Relaxed point defects in BaSr2Mg2CuLiP4 (P3)

Each is one defect in a periodic cell, named by the atoms that it adds and removes. Nearby atoms may have rearranged, and its site needn't be the most stable one. Unless it was free, the lattice is the bulk crystal's, which may come from another functional.

Ba in place of one P atom (Ba10Cu9Li9Mg18P35Sr18, charge +5), loosely relaxed in r2SCAN:
99
Lattice="11.1529 6.4391 0 0 12.8783 0 0 0 15.8991" pbc="T T T"
Mg 0.097 4.109 0.095
Mg 1.037 10.227 0.808
Mg 5.507 12.819 0.773
Mg 4.989 4.324 0.932
Mg 8.651 6.419 0.927
Mg 4.976 8.53 0.922
Mg 8.677 15.008 0.946
Mg 1.342 6.503 1.008
Mg 8.54 10.725 0.998
Ba 1.633 1.25 1.179
P 2.463 4.228 1.642
P 9.917 8.601 1.63
P 6.201 6.447 1.725
P 2.535 8.543 1.745
P 6.174 10.672 1.727
P 9.954 12.816 1.656
P 6.137 14.991 1.727
P 9.991 17.214 1.742
Sr 7.419 8.564 3.747
Ba 0.006 4.269 3.789
Sr 3.746 6.428 3.782
Sr 0.014 8.531 3.791
Ba 3.75 10.667 3.813
Sr 7.454 12.852 3.816
Ba 7.453 17.166 3.779
Sr 3.909 2.329 3.988
Sr 10.891 6.347 4.078
P 1.307 2.086 5.759
P 4.981 8.581 5.844
P 1.23 10.672 5.848
Cu 2.51 12.904 5.782
P 4.945 12.89 5.831
Cu 2.493 4.295 5.895
P 4.977 4.282 5.912
P 1.233 6.435 5.86
Cu 6.206 6.47 5.888
P 8.603 6.47 5.926
Cu 2.441 8.554 5.87
Cu 9.801 8.596 5.899
Cu 6.231 10.679 5.866
P 8.656 10.684 5.852
Cu 9.942 12.869 5.877
Cu 6.248 15.002 5.92
P 8.722 14.974 5.868
Cu 9.967 16.991 5.933
Sr 0.011 4.263 7.992
Ba 3.724 6.439 7.994
Sr 0.026 8.532 8.021
Sr 7.432 8.582 8.005
Sr 3.727 10.717 7.996
Ba 7.454 12.839 8.003
Ba 0.039 12.861 8.011
Sr 3.739 15.005 8.004
Sr 7.467 17.151 7.997
Li 4.995 4.291 10.012
Li 8.675 6.414 10.024
Li 4.989 8.537 10.048
Li 1.258 2.118 10.144
P 2.462 4.263 10.061
Li 1.264 6.405 10.081
P 6.234 6.384 10.091
P 2.515 8.574 10.118
P 9.949 8.587 10.083
Li 1.258 10.691 10.117
P 6.182 10.701 10.101
Li 8.696 10.704 10.078
Li 4.977 12.849 10.122
P 9.952 12.815 10.125
P 6.24 15.026 10.071
Li 8.699 15 10.066
P 9.905 17.135 10.091
P 2.504 12.807 10.245
Ba 3.808 2.224 12.104
Sr 0.023 4.261 12.14
Sr 11.061 6.398 12.1
Sr 3.805 10.581 12.089
Sr 7.458 17.151 12.138
Sr 3.77 6.392 12.155
Ba 0.019 8.539 12.193
Ba 7.461 8.546 12.154
Sr 7.491 12.863 12.169
P 1.207 2.144 14.174
P 5.056 4.321 14.188
P 8.663 6.335 14.179
P 4.955 8.524 14.189
Mg 2.569 12.802 14.225
P 5.051 12.811 14.205
P 8.645 15.038 14.226
P 1.232 6.263 14.306
P 1.284 10.707 14.272
P 8.824 10.701 14.301
Mg 2.697 4.232 14.905
Mg 9.832 8.383 14.885
Mg 2.564 8.466 14.931
Mg 6.236 10.589 14.915
Mg 9.87 12.968 14.949
Mg 6.209 15.081 14.925
Mg 9.879 17.171 14.936
Mg 6.22 6.43 14.966

Ba in place of one P atom (Ba10Cu9Li9Mg18P35Sr18, charge -1), loosely relaxed in r2SCAN:
99
Lattice="11.1529 6.4391 0 0 12.8783 0 0 0 15.8991" pbc="T T T"
Mg 0.077 4.125 0.084
Mg 1.455 10.791 0.841
Mg 4.961 8.546 0.922
Mg 4.816 12.729 0.877
Mg 5.027 4.284 0.957
Mg 8.675 6.361 0.961
Mg 1.339 6.551 0.985
Mg 8.513 10.727 0.994
Mg 8.662 15.028 0.957
Ba 1.565 1.521 1.473
P 9.951 12.822 1.622
P 2.559 4.407 1.678
P 6.213 6.427 1.683
P 2.514 8.603 1.659
P 9.751 8.584 1.655
P 6.149 10.691 1.676
P 6.099 14.898 1.66
P 10.093 17.183 1.664
Sr 3.749 6.455 3.698
Sr 0.03 8.569 3.664
Sr 7.405 8.572 3.683
Ba 3.711 10.713 3.718
Ba 11.144 10.74 3.717
Sr 7.405 12.851 3.689
Ba 7.47 17.129 3.708
Sr 3.872 2.269 3.878
Sr 10.983 6.341 3.932
Cu 2.533 12.948 5.616
P 1.284 2.127 5.748
Cu 2.502 4.296 5.831
P 1.238 6.439 5.848
Cu 6.225 6.449 5.829
Cu 2.449 8.546 5.833
Cu 9.835 8.582 5.84
Cu 6.219 10.682 5.83
P 8.657 10.675 5.841
Cu 9.942 12.882 5.812
Cu 6.235 14.978 5.847
P 8.724 14.97 5.849
P 4.983 4.261 5.892
P 8.634 6.447 5.89
P 4.992 8.569 5.858
P 1.22 10.632 5.882
P 4.97 12.881 5.901
Cu 9.964 17.013 5.854
Sr 0.02 4.264 7.926
Sr 3.718 10.738 7.919
Ba 0.064 12.852 7.932
Sr 3.735 14.971 7.94
Ba 3.746 6.424 7.961
Sr 0.029 8.538 7.971
Sr 7.438 8.564 7.959
Ba 7.464 12.841 7.968
Sr 7.467 17.144 7.959
Li 1.269 2.105 10.084
P 2.469 4.247 10.072
Li 4.989 4.254 10.064
Li 1.275 6.387 10.065
P 6.242 6.368 10.102
Li 8.708 6.399 10.058
Li 4.983 8.549 10.066
P 2.521 8.558 10.097
P 9.963 8.571 10.079
Li 1.268 10.686 10.099
P 6.202 10.681 10.079
Li 8.71 10.684 10.057
P 2.527 12.805 10.08
Li 4.994 12.836 10.094
P 9.966 12.786 10.087
P 6.248 15.011 10.091
Li 8.705 14.987 10.066
P 9.911 17.123 10.072
Sr 3.762 10.659 12.146
Sr 0.036 4.222 12.182
Sr 3.761 6.389 12.203
Ba 0.012 8.496 12.185
Ba 7.47 8.539 12.191
Sr 0.021 12.827 12.178
Sr 7.488 12.831 12.186
Ba 3.748 14.991 12.175
Sr 7.469 17.119 12.185
P 1.29 10.669 14.068
P 5.052 12.776 14.081
P 1.211 2.118 14.212
P 5.069 4.276 14.185
P 8.692 6.29 14.182
P 4.949 8.532 14.182
P 8.646 15.019 14.212
P 1.246 6.268 14.277
P 8.807 10.686 14.282
Mg 2.581 12.733 14.73
Mg 9.851 8.352 14.946
Mg 2.506 8.531 14.932
Mg 6.215 10.663 14.946
Mg 9.866 12.949 14.948
Mg 2.702 4.21 14.959
Mg 6.227 6.411 14.97
Mg 6.186 14.928 14.968
Mg 10.008 17.112 14.965

Ba in place of one P atom (Ba10Cu9Li9Mg18P35Sr18, charge -3), relaxed in r2SCAN:
99
Lattice="11.1529 6.4391 0 0 12.8783 0 0 0 15.8991" pbc="T T T"
Mg 1.192 2.157 0.872
Mg 4.977 4.338 0.869
Mg 1.234 6.446 0.883
Mg 8.676 6.42 0.896
Mg 4.934 8.611 0.915
Mg 1.263 10.747 0.902
Mg 8.69 10.738 0.905
Mg 8.654 15.039 0.89
Mg 4.957 12.854 1.019
P 2.492 4.331 1.569
P 6.175 6.487 1.635
P 2.452 8.552 1.647
P 9.885 8.553 1.645
P 2.425 12.914 1.628
P 9.914 12.911 1.621
P 6.18 15.033 1.619
P 9.959 17.154 1.627
P 6.254 10.694 1.655
Sr 3.599 2.307 3.383
Ba 7.463 4.323 3.61
Sr 0.021 8.574 3.636
Sr 0.014 12.85 3.627
Sr 7.535 12.863 3.597
Ba 0.015 4.285 3.686
Sr 3.737 6.454 3.699
Sr 7.463 8.575 3.659
Ba 3.71 10.687 3.703
Ba 4.82 13.399 5.56
P 1.291 2.081 5.805
Cu 2.572 4.124 5.777
P 4.963 4.163 5.799
P 1.242 6.417 5.821
Cu 6.285 6.432 5.813
P 8.701 6.408 5.834
Cu 2.401 8.531 5.794
P 5.072 8.469 5.805
Cu 9.942 8.51 5.8
Cu 6.319 10.509 5.783
P 1.144 10.623 5.828
P 8.736 10.598 5.815
Cu 2.066 12.734 5.813
Cu 9.975 12.891 5.805
P 8.818 15.014 5.767
Cu 9.939 17.131 5.803
Cu 6.612 15.429 5.903
Ba 3.741 6.418 7.904
Sr 7.461 8.577 7.927
Sr 3.7 10.658 7.938
Sr 11.148 10.721 7.899
Ba 7.441 12.852 7.92
Sr 11.144 15.003 7.948
Sr 7.447 4.323 8.044
Ba 0.032 12.871 8.021
Sr 3.64 2.272 8.137
Li 4.893 12.882 9.864
P 2.428 4.31 10.133
Li 1.236 6.438 10.056
P 6.205 6.413 10.112
Li 8.678 6.458 10.111
P 2.485 8.6 10.071
Li 4.949 8.586 10.078
P 9.909 8.628 10.098
Li 1.232 10.727 10.116
P 6.143 10.726 10.109
Li 8.651 10.746 10.055
P 9.919 12.848 10.072
Li 8.65 15.012 10.09
P 9.861 17.164 10.109
Li 1.199 2.161 10.167
Li 4.952 4.317 10.167
P 2.427 12.849 10.249
P 6.201 15.061 10.164
Sr 11.144 6.435 12.23
Sr 3.697 6.461 12.201
Ba 7.422 8.603 12.184
Sr 3.719 10.769 12.184
Sr 11.123 10.754 12.185
Sr 7.374 12.883 12.174
Ba 3.724 14.991 12.211
Ba 11.139 15.018 12.177
Sr 7.429 17.164 12.207
P 1.178 2.164 14.165
P 4.974 4.344 14.156
P 1.243 6.418 14.155
P 8.679 6.407 14.177
P 4.906 8.607 14.175
P 1.258 10.758 14.173
P 8.687 10.771 14.172
P 4.966 12.84 14.223
P 8.629 15.03 14.165
Mg 2.481 4.295 14.901
Mg 6.183 6.478 14.935
Mg 2.459 8.585 14.94
Mg 9.88 8.582 14.937
Mg 9.899 12.899 14.927
Mg 6.172 15.012 14.946
Mg 9.931 17.157 14.936
Mg 6.205 10.731 14.969
Mg 2.474 12.895 14.95

Ba in place of one P atom (Ba10Cu9Li9Mg18P35Sr18, charge +2, atomic moments summing to 0.3 μB), relaxed in r2SCAN:
99
Lattice="11.1529 6.4391 0 0 12.8783 0 0 0 15.8991" pbc="T T T"
Mg 0.076 4.144 0.01
Mg 1.4 10.742 0.848
Mg 4.907 12.74 0.839
Mg 5.021 4.284 0.944
Mg 8.671 6.374 0.943
Mg 4.961 8.544 0.932
Mg 8.663 15.027 0.93
Mg 1.326 6.571 0.984
Mg 8.508 10.743 0.987
Ba 1.582 1.521 1.518
P 9.779 8.627 1.646
P 9.942 12.833 1.635
P 2.506 4.407 1.663
P 6.205 6.433 1.71
P 2.507 8.607 1.698
P 6.156 10.701 1.706
P 6.113 14.916 1.694
P 10.059 17.189 1.693
Sr 3.748 6.466 3.738
Sr 0.036 8.573 3.71
Sr 7.393 8.573 3.708
Ba 3.7 10.751 3.732
Sr 7.413 12.841 3.74
Ba 7.465 17.14 3.735
Ba 11.145 10.732 3.767
Sr 3.913 15.107 3.955
Sr 10.991 19.176 4.003
P 1.284 2.117 5.75
Cu 2.514 12.934 5.716
P 1.24 6.437 5.843
P 4.984 8.572 5.843
Cu 6.215 10.674 5.85
P 8.652 10.669 5.834
Cu 9.943 12.884 5.85
P 8.724 14.967 5.847
Cu 2.499 4.278 5.855
P 4.983 4.264 5.889
P 8.622 6.441 5.894
Cu 6.214 6.453 5.864
Cu 2.452 8.556 5.852
Cu 9.826 8.576 5.854
P 1.222 10.632 5.883
P 4.975 12.874 5.878
Cu 6.254 14.987 5.904
Cu 9.948 17.01 5.908
Sr 0.018 4.255 7.963
Ba 3.739 6.422 7.982
Sr 0.037 8.533 8.001
Sr 7.435 8.561 7.986
Sr 3.722 10.724 7.959
Ba 7.463 12.827 7.991
Ba 0.047 12.85 7.976
Sr 3.74 14.976 7.984
Sr 7.46 17.148 7.997
Li 1.267 2.103 10.091
P 2.468 4.246 10.084
Li 4.986 4.258 10.072
Li 1.275 6.39 10.078
P 6.239 6.372 10.111
Li 8.705 6.402 10.074
Li 4.981 8.548 10.077
P 2.52 8.56 10.111
P 9.96 8.573 10.098
Li 1.268 10.688 10.104
P 6.197 10.682 10.09
Li 8.705 10.685 10.073
P 2.522 12.808 10.103
Li 4.99 12.834 10.103
P 9.964 12.79 10.093
P 6.242 15.013 10.091
Li 8.701 14.988 10.067
P 9.909 17.125 10.083
Sr 3.764 10.658 12.147
Sr 0.038 4.23 12.157
Sr 3.768 6.391 12.189
Ba 0.012 8.514 12.177
Ba 7.462 8.541 12.185
Sr 0.02 12.816 12.177
Sr 7.486 12.843 12.169
Ba 3.758 14.987 12.172
Sr 7.468 17.125 12.173
P 1.289 10.671 14.109
P 5.073 12.763 14.102
P 5.072 4.271 14.191
P 8.691 6.296 14.186
P 4.946 8.526 14.199
P 8.638 15.033 14.209
P 1.217 2.132 14.297
P 1.222 6.257 14.291
P 8.842 10.693 14.295
Mg 2.607 12.717 14.764
Mg 2.711 4.234 14.942
Mg 9.846 8.352 14.936
Mg 2.507 8.529 14.947
Mg 6.228 10.645 14.95
Mg 9.852 12.979 14.936
Mg 6.223 6.415 14.97
Mg 6.193 14.947 14.958
Mg 9.989 17.122 14.961

Ba in place of one P atom (Ba10Cu9Li9Mg18P35Sr18, charge +4, atomic moments summing to 0.2 μB), loosely relaxed in r2SCAN:
99
Lattice="11.1529 6.4391 0 0 12.8783 0 0 0 15.8991" pbc="T T T"
Mg 0.077 4.146 0.069
Mg 5.22 12.779 0.841
Mg 5.001 4.307 0.937
Mg 8.661 6.398 0.934
Mg 4.97 8.53 0.931
Mg 1.22 10.488 0.866
Mg 8.673 15.01 0.941
Mg 1.328 6.538 1.001
Mg 8.526 10.74 0.994
Ba 1.607 1.402 1.271
P 2.471 4.309 1.648
P 9.861 8.621 1.638
P 9.949 12.821 1.647
P 6.204 6.438 1.72
P 2.525 8.558 1.733
P 6.177 10.671 1.724
P 6.129 14.958 1.717
P 10.016 17.196 1.723
Sr 7.412 8.564 3.73
Ba -0.001 4.282 3.784
Sr 3.746 6.44 3.766
Sr 0.025 8.549 3.758
Ba 3.734 10.7 3.773
Sr 7.443 12.842 3.788
Ba 7.459 17.151 3.756
Sr 3.92 2.284 3.978
Sr 10.934 6.319 4.041
P 1.306 2.085 5.746
P 4.988 8.571 5.843
Cu 2.516 12.9 5.805
P 4.955 12.881 5.849
Cu 2.498 4.282 5.878
P 4.981 4.27 5.9
P 1.237 6.435 5.857
P 8.619 6.448 5.907
Cu 6.213 6.46 5.873
Cu 2.45 8.554 5.861
Cu 9.816 8.58 5.877
P 1.231 10.66 5.864
Cu 6.227 10.669 5.859
P 8.657 10.673 5.85
Cu 9.945 12.877 5.867
Cu 6.252 14.997 5.915
P 8.726 14.972 5.86
Cu 9.95 17.013 5.922
Sr 0.015 4.258 7.979
Ba 3.731 6.429 7.985
Sr 0.029 8.536 8.005
Sr 7.435 8.568 7.993
Sr 3.732 10.708 7.982
Ba 7.457 12.832 7.992
Ba 0.035 12.857 7.998
Sr 3.743 14.997 7.999
Sr 7.464 17.148 7.996
Li 4.993 4.279 10.039
Li 8.684 6.409 10.046
Li 1.262 2.112 10.122
P 2.466 4.256 10.068
Li 1.268 6.4 10.076
P 6.236 6.378 10.095
Li 4.989 8.538 10.057
P 2.519 8.569 10.114
P 9.952 8.581 10.086
Li 1.263 10.69 10.098
P 6.187 10.695 10.099
Li 8.697 10.696 10.074
Li 4.982 12.842 10.101
P 9.955 12.807 10.111
P 6.241 15.019 10.077
Li 8.7 14.996 10.065
P 9.907 17.132 10.088
P 2.513 12.806 10.168
Sr 0.028 4.251 12.136
Sr 3.789 10.608 12.101
Ba 3.788 15.053 12.126
Sr 11.105 19.266 12.122
Sr 3.769 6.392 12.168
Ba 0.018 8.533 12.184
Ba 7.459 8.544 12.167
Sr 7.486 12.855 12.165
Sr 7.463 17.14 12.155
P 1.212 2.141 14.2
P 5.06 4.297 14.191
P 8.679 6.32 14.185
P 4.947 8.528 14.195
P 1.281 10.691 14.22
P 5.053 12.794 14.19
P 8.641 15.034 14.216
P 1.224 6.266 14.298
P 8.825 10.702 14.293
Mg 2.583 12.761 14.429
Mg 2.697 4.246 14.911
Mg 9.831 8.381 14.901
Mg 6.233 10.609 14.941
Mg 9.86 12.976 14.94
Mg 6.206 15.025 14.95
Mg 6.222 6.425 14.968
Mg 2.536 8.492 14.951
Mg 9.922 17.144 14.958

Ba in place of one P atom (Ba10Cu9Li9Mg18P35Sr18, charge -2, atomic moments summing to 1 μB), loosely relaxed in r2SCAN:
99
Lattice="11.1529 6.4391 0 0 12.8783 0 0 0 15.8991" pbc="T T T"
Mg 1.202 2.158 0.868
Mg 4.982 4.334 0.865
Mg 1.243 6.439 0.894
Mg 8.676 6.425 0.885
Mg 4.938 8.608 0.91
Mg 1.27 10.742 0.897
Mg 8.69 10.745 0.898
Mg 8.661 15.031 0.888
Mg 4.968 12.847 0.965
P 2.507 4.315 1.594
P 6.182 6.487 1.638
P 9.887 8.559 1.641
P 6.25 10.699 1.644
P 2.443 12.913 1.62
P 9.917 12.91 1.636
P 6.185 15.022 1.614
P 9.961 17.157 1.626
P 2.462 8.553 1.66
Sr 3.659 2.266 3.392
Ba 7.458 4.319 3.609
Sr 11.132 6.431 3.601
Sr 0.015 8.579 3.638
Sr 7.513 12.863 3.633
Ba 0.009 4.291 3.687
Sr 3.733 6.44 3.712
Sr 7.44 8.593 3.666
Ba 3.708 10.71 3.707
P 1.266 2.076 5.762
Cu 2.59 4.058 5.803
P 4.968 4.173 5.827
P 1.237 6.42 5.816
P 8.686 6.421 5.819
Cu 6.272 6.459 5.801
Cu 2.408 8.534 5.807
P 5.043 8.479 5.8
Cu 9.92 8.523 5.805
Cu 6.282 10.538 5.805
P 1.139 10.609 5.832
P 8.724 10.613 5.824
Cu 1.959 12.729 5.799
Cu 9.976 12.901 5.797
P 8.826 15.048 5.784
Cu 6.592 15.394 5.815
Cu 9.94 17.141 5.801
Ba 4.647 13.407 5.862
Ba 3.727 6.424 7.91
Sr 7.444 8.595 7.927
Sr 11.144 10.722 7.905
Ba 7.45 12.863 7.89
Sr 11.147 15.006 7.948
Sr 7.446 4.326 8.008
Sr 3.692 10.671 7.958
Ba 11.147 19.309 8.018
Sr 3.607 2.286 8.234
Li 4.946 12.868 9.9
P 2.431 4.312 10.146
Li 1.236 6.441 10.061
P 6.213 6.416 10.091
Li 8.677 6.456 10.104
P 2.494 8.599 10.075
Li 4.959 8.585 10.075
P 9.921 8.627 10.095
Li 1.237 10.728 10.097
P 6.163 10.72 10.122
Li 8.66 10.745 10.058
P 9.924 12.843 10.06
Li 8.657 15.012 10.066
P 6.206 15.066 10.117
P 9.867 17.164 10.101
Li 1.193 2.159 10.187
Li 4.97 4.331 10.163
P 2.459 12.853 10.18
Sr 3.706 6.462 12.199
Ba 7.432 8.594 12.179
Sr 3.731 10.754 12.173
Sr 11.132 10.755 12.188
Sr -0.001 12.867 12.216
Sr 7.399 12.872 12.165
Ba 3.737 14.996 12.207
Ba 11.148 15.016 12.17
Sr 7.445 17.165 12.194
P 1.19 2.159 14.156
P 4.983 4.337 14.152
P 1.251 6.416 14.167
P 8.689 6.402 14.17
P 4.913 8.599 14.17
P 1.265 10.755 14.166
P 8.696 10.77 14.168
P 4.976 12.837 14.2
P 8.636 15.028 14.161
Mg 2.49 4.293 14.906
Mg 6.192 6.474 14.93
Mg 2.468 8.582 14.942
Mg 9.89 8.582 14.929
Mg 2.482 12.891 14.937
Mg 9.908 12.897 14.932
Mg 6.182 15.009 14.935
Mg 9.937 17.156 14.931
Mg 6.213 10.723 14.954

Ba in place of one Li atom (Ba10Cu9Li8Mg18P36Sr18, charge +1), loosely relaxed in r2SCAN:
99
Lattice="11.1529 6.4391 0 0 12.8783 0 0 0 15.8991" pbc="T T T"
Mg 1.219 2.157 0.928
Mg 4.979 4.301 0.939
Mg 1.243 6.42 0.9
Mg 4.946 8.602 0.949
Mg 1.257 10.75 0.927
Mg 8.689 10.745 0.937
Mg 4.951 12.865 0.928
Mg 8.657 15.035 0.929
Mg 8.684 6.419 0.957
P 2.516 4.297 1.646
P 9.909 12.916 1.649
P 6.183 6.477 1.712
P 2.45 8.548 1.655
P 9.889 8.554 1.702
P 6.236 10.74 1.695
P 2.459 12.919 1.679
P 6.175 14.991 1.686
P 9.958 17.168 1.695
Sr 3.712 2.147 3.648
Sr 0.002 0.002 3.687
Ba 0.015 4.307 3.674
Sr 3.699 6.437 3.685
Sr 0.001 8.577 3.658
Sr 7.43 8.592 3.668
Ba 3.709 10.717 3.667
Sr 7.44 12.88 3.678
Ba 7.444 17.162 3.684
P 4.94 12.891 5.749
P 1.267 2.127 5.774
Cu 2.51 4.227 5.802
P 4.94 4.255 5.785
P 1.209 6.467 5.82
Cu 6.213 6.47 5.791
P 8.647 6.461 5.815
Cu 2.432 8.592 5.802
P 4.989 8.58 5.801
Cu 9.858 8.578 5.789
P 1.214 10.701 5.795
Cu 6.215 10.692 5.774
P 8.654 10.696 5.806
Cu 2.478 12.896 5.763
Cu 9.923 12.911 5.807
Cu 6.164 15.023 5.77
P 8.705 15.018 5.816
Cu 9.927 17.142 5.8
Sr 7.424 4.292 7.913
Ba 3.721 6.441 7.89
Ba 11.148 6.45 7.917
Sr 7.422 8.592 7.921
Sr 11.151 10.699 7.87
Sr 3.735 10.787 7.891
Ba 7.385 12.882 7.907
Sr 3.755 14.937 7.865
Sr 11.149 15.049 7.899
P 2.552 3.998 9.76
P 2.559 8.851 9.936
Li 1.209 2.073 10.011
Li 4.966 4.27 9.999
Li 4.959 8.608 10.026
Li 8.641 10.718 10.022
Li 1.206 10.814 10.01
P 9.753 12.85 10.043
Li 8.639 15.044 10.019
P 9.846 17.19 10.03
P 6.179 6.409 10.1
Li 8.649 6.446 10.065
P 9.905 8.602 10.08
P 6.159 10.733 10.06
P 2.49 12.848 10.083
Li 4.955 12.882 10.076
P 6.217 15.048 10.077
Ba 1.389 6.37 10.844
Sr 0.002 0.003 12.193
Ba 3.714 2.154 12.155
Ba 7.424 8.612 12.181
Sr 3.72 10.77 12.161
Sr 7.407 12.886 12.18
Sr 7.432 17.159 12.173
Sr 10.961 10.485 12.329
Ba 10.996 15.306 12.262
Sr 4.103 6.472 12.433
P 1.272 6.406 14.099
P 1.185 2.139 14.2
P 5.015 4.321 14.22
P 8.693 6.407 14.194
P 4.95 8.614 14.238
P 1.26 10.791 14.207
P 8.678 10.753 14.219
P 4.967 12.852 14.186
P 8.62 15.044 14.208
Mg 2.504 4.27 14.936
Mg 2.47 8.605 14.944
Mg 9.9 12.903 14.934
Mg 6.26 6.462 15.037
Mg 9.875 8.546 15.012
Mg 6.205 10.753 14.982
Mg 2.491 12.908 14.964
Mg 6.173 15.001 14.97
Mg 9.912 17.193 15.005

Ba in place of one Cu atom (Ba10Cu8Li9Mg18P36Sr18, charge +2, atomic moments summing to 0.7 μB), loosely relaxed in r2SCAN:
99
Lattice="11.1529 6.4391 0 0 12.8783 0 0 0 15.8991" pbc="T T T"
Mg 1.219 2.157 0.923
Mg 4.971 4.303 0.873
Mg 1.251 6.412 0.876
Mg 8.656 6.417 0.878
Mg 4.942 8.587 0.872
Mg 1.253 10.747 0.911
Mg 8.689 10.735 0.873
Mg 4.954 12.859 0.919
Mg 8.65 15.036 0.864
P 6.168 6.476 1.641
P 6.234 10.717 1.648
P 9.902 12.912 1.611
P 6.173 14.998 1.634
P 9.944 17.167 1.642
P 2.524 4.29 1.657
P 9.875 8.548 1.66
P 2.459 8.554 1.651
P 2.451 12.919 1.732
Sr 11.109 14.965 3.547
Sr 3.764 2.207 3.609
Ba 7.421 4.293 3.608
Sr 3.714 6.44 3.638
Sr 11.055 6.438 3.589
Sr 7.426 8.587 3.619
Ba 3.738 10.712 3.609
Ba 11.131 10.762 3.611
Sr 7.519 12.878 3.559
P 5.324 12.959 5.596
P 0.975 10.399 5.729
P 4.945 4.3 5.793
Cu 2.459 4.385 5.798
P 1.219 6.461 5.814
Cu 6.194 6.48 5.788
P 8.612 6.465 5.766
Cu 2.41 8.564 5.8
P 4.985 8.585 5.823
Cu 9.852 8.648 5.797
Cu 6.248 10.744 5.779
P 8.646 10.688 5.816
Cu 9.94 12.951 5.803
P 8.689 15.017 5.812
Cu 6.28 15.086 5.776
Cu 9.835 17.105 5.777
P 1.147 2.38 5.862
Ba 2.573 12.746 6.451
Sr 7.421 4.309 7.98
Ba 3.721 6.438 7.979
Ba 10.842 6.447 8.044
Sr 7.441 8.584 7.97
Sr 11.126 10.778 7.968
Ba 7.464 12.88 7.974
Sr 11.119 14.984 7.998
Sr 3.86 2.442 8.064
Sr 3.915 10.387 8.206
P 2.54 12.843 9.726
Li 1.25 2.142 9.937
Li 1.251 10.748 10.011
Li 4.981 12.883 9.996
P 2.461 4.298 10.095
Li 1.25 6.434 10.135
P 6.227 6.407 10.072
P 2.518 8.593 10.141
P 9.934 8.612 10.11
P 6.186 10.713 10.115
Li 8.69 10.737 10.125
P 9.939 12.854 10.085
Li 8.67 15.031 10.127
P 6.214 15.073 10.086
P 9.873 17.176 10.105
Li 4.988 4.346 10.237
Li 8.634 6.439 10.224
Li 5.007 8.508 10.289
Sr 0.018 4.278 12.196
Sr 11.143 6.446 12.229
Ba 0.002 8.596 12.201
Ba 7.458 8.597 12.227
Sr 3.73 10.729 12.239
Sr 7.433 12.879 12.215
Ba 3.691 14.985 12.176
Sr 7.444 17.155 12.229
Sr 3.693 6.422 12.253
P 4.968 4.307 14.141
P 1.199 2.131 14.189
P 1.261 6.396 14.168
P 8.698 6.397 14.162
P 4.911 8.587 14.151
P 1.271 10.783 14.176
P 8.703 10.765 14.166
P 4.96 12.833 14.181
P 8.63 15.024 14.159
Mg 2.488 4.267 14.939
Mg 6.19 6.448 14.922
Mg 2.456 8.58 14.937
Mg 9.9 8.577 14.947
Mg 6.213 10.721 14.939
Mg 9.921 12.896 14.915
Mg 6.172 15.008 14.929
Mg 9.932 17.157 14.935
Mg 2.48 12.9 14.979

Sr in place of one P atom (Ba9Cu9Li9Mg18P35Sr19, charge +1, atomic moments summing to 0.7 μB), relaxed in r2SCAN:
99
Lattice="11.1529 6.4391 0 0 12.8783 0 0 0 15.8991" pbc="T T T"
Mg 1.212 2.162 0.862
Mg 4.975 4.32 0.868
Mg 1.246 6.433 0.883
Mg 8.674 6.424 0.856
Mg 4.938 8.603 0.885
Mg 8.698 10.746 0.871
Mg 1.261 10.75 0.882
Mg 4.962 12.858 0.909
Mg 8.659 15.038 0.876
P 2.508 4.31 1.63
P 6.178 6.484 1.632
P 9.891 8.562 1.633
P 2.459 12.925 1.646
P 9.92 12.919 1.64
P 9.956 17.166 1.629
P 2.455 8.56 1.658
P 6.247 10.726 1.652
P 6.172 15.003 1.656
Sr 3.641 2.264 3.499
Ba 7.459 4.341 3.598
Sr 11.096 6.439 3.569
Sr 0.008 8.594 3.632
Sr 7.458 8.55 3.578
Ba 3.69 10.667 3.623
Sr 7.577 12.859 3.559
Ba 0.007 4.288 3.671
Sr 3.725 6.451 3.667
Cu 6.397 10.373 5.736
Cu 2.019 12.823 5.71
P 1.273 2.13 5.819
Cu 2.53 4.221 5.803
P 4.958 4.254 5.803
P 1.225 6.45 5.813
P 8.663 6.448 5.798
Cu 6.244 6.488 5.808
P 4.996 8.528 5.82
Cu 9.869 8.544 5.804
Cu 2.418 8.558 5.807
P 1.175 10.663 5.827
P 8.7 10.656 5.816
Cu 9.959 12.926 5.801
P 8.741 15.049 5.798
Cu 6.437 15.357 5.797
Cu 9.932 17.162 5.806
Sr 4.864 12.943 6.032
Sr 11.145 10.721 7.938
Sr 7.456 4.34 8.013
Ba 3.718 6.427 7.952
Ba 11.11 6.439 8.012
Sr 7.451 8.558 7.999
Ba 7.586 12.859 8.026
Sr 11.142 15.021 7.962
Sr 3.621 10.547 8.112
Sr 3.613 2.335 8.157
Li 4.95 12.872 9.885
P 6.157 10.715 10.048
P 6.202 15.06 10.027
P 2.432 4.306 10.111
Li 1.236 6.439 10.092
P 6.217 6.41 10.092
P 2.485 8.592 10.099
Li 4.967 8.556 10.141
P 9.925 8.622 10.09
Li 1.209 10.74 10.147
Li 8.679 10.723 10.121
P 2.481 12.85 10.065
P 9.934 12.848 10.079
Li 8.664 15.044 10.118
P 9.868 17.169 10.094
Li 1.2 2.152 10.156
Li 4.975 4.33 10.166
Li 8.678 6.448 10.153
Sr 7.438 4.297 12.208
Sr 3.704 6.448 12.222
Sr 11.151 6.444 12.224
Ba 7.431 8.599 12.195
Sr 11.151 10.749 12.205
Sr 3.732 10.762 12.189
Sr 7.4 12.88 12.193
Ba 3.734 14.995 12.188
Ba 11.148 15.023 12.193
P 1.2 2.157 14.155
P 4.98 4.324 14.154
P 1.255 6.411 14.171
P 8.689 6.405 14.155
P 4.913 8.602 14.164
P 1.267 10.767 14.16
P 8.697 10.774 14.158
P 4.974 12.842 14.181
P 8.627 15.029 14.161
Mg 2.494 4.289 14.913
Mg 6.188 6.468 14.916
Mg 2.464 8.586 14.93
Mg 9.896 8.584 14.914
Mg 6.213 10.728 14.939
Mg 2.482 12.9 14.935
Mg 9.913 12.903 14.922
Mg 6.176 15.012 14.938
Mg 9.934 17.161 14.918
